Relaxed structures: Mo0.75W0.25Te2 on WTe2

In the stack, the two sheets are strained by up to about 3% to share a cell.

The stack (Mo9Te50W16), relaxed in r2SCAN+rVV10:
75
Lattice="12.5242 0 0 6.2621 10.8462 0 0 0 25.0925" pbc="T T F"
Te 7.225 0.279 6.972
Te 3.854 1.113 6.972
Te 13.006 1.946 6.972
Te 9.634 2.781 6.972
Te 6.262 3.615 6.973
Te 2.891 4.45 6.971
Te 12.043 5.284 6.971
Te 8.67 6.118 6.972
Te 5.299 6.953 6.972
Te 14.451 7.788 6.971
Te 11.078 8.621 6.972
Te 7.707 9.456 6.973
Te 16.86 10.29 6.973
W 0 0 8.801
W 9.15 0.834 8.8
W 5.78 1.67 8.8
W 2.411 2.504 8.798
W 11.561 3.335 8.797
W 8.189 4.17 8.8
W 4.82 5.007 8.799
W 13.97 5.841 8.795
W 10.597 6.673 8.796
W 7.226 7.508 8.8
W 16.378 8.344 8.798
W 13.003 9.179 8.797
W 9.633 10.013 8.799
Te 7.221 0.278 10.63
Te 3.855 1.114 10.63
Te 13.01 1.948 10.626
Te 9.635 2.778 10.629
Te 6.264 3.616 10.632
Te 2.894 4.455 10.622
Te 12.045 5.281 10.618
Te 8.672 6.113 10.627
Te 5.298 6.955 10.628
Te 14.446 7.79 10.62
Te 11.076 8.618 10.623
Te 7.707 9.455 10.629
Te 16.857 10.291 10.629
Te 2.398 0.171 14.522
Te 8.662 0.171 14.522
Te 5.529 1.977 14.52
Te 11.785 1.979 14.522
Te 2.395 3.78 14.528
Te 8.656 3.788 14.521
Te 5.528 5.588 14.519
Te 11.787 5.596 14.533
Te 8.66 7.403 14.524
Te 14.926 7.398 14.531
Te 5.529 9.207 14.522
Te 11.796 9.213 14.524
Mo 0.308 0.174 16.294
Mo 6.572 0.168 16.296
W 3.442 1.975 16.296
Mo 9.706 1.979 16.296
Mo 6.569 3.788 16.296
Mo 12.83 3.781 16.297
Mo 3.446 5.591 16.297
W 9.7 5.595 16.296
Mo 6.569 7.397 16.294
Mo 12.833 7.406 16.298
Mo 9.708 9.21 16.295
W 15.966 9.21 16.295
Te 2.397 0.17 18.065
Te 8.66 0.17 18.065
Te 5.528 1.978 18.066
Te 11.79 1.977 18.068
Te 2.397 3.784 18.066
Te 8.659 3.786 18.066
Te 5.528 5.593 18.068
Te 11.789 5.593 18.066
Te 8.659 7.401 18.065
Te 14.922 7.401 18.066
Te 5.528 9.209 18.065
Te 11.79 9.209 18.069
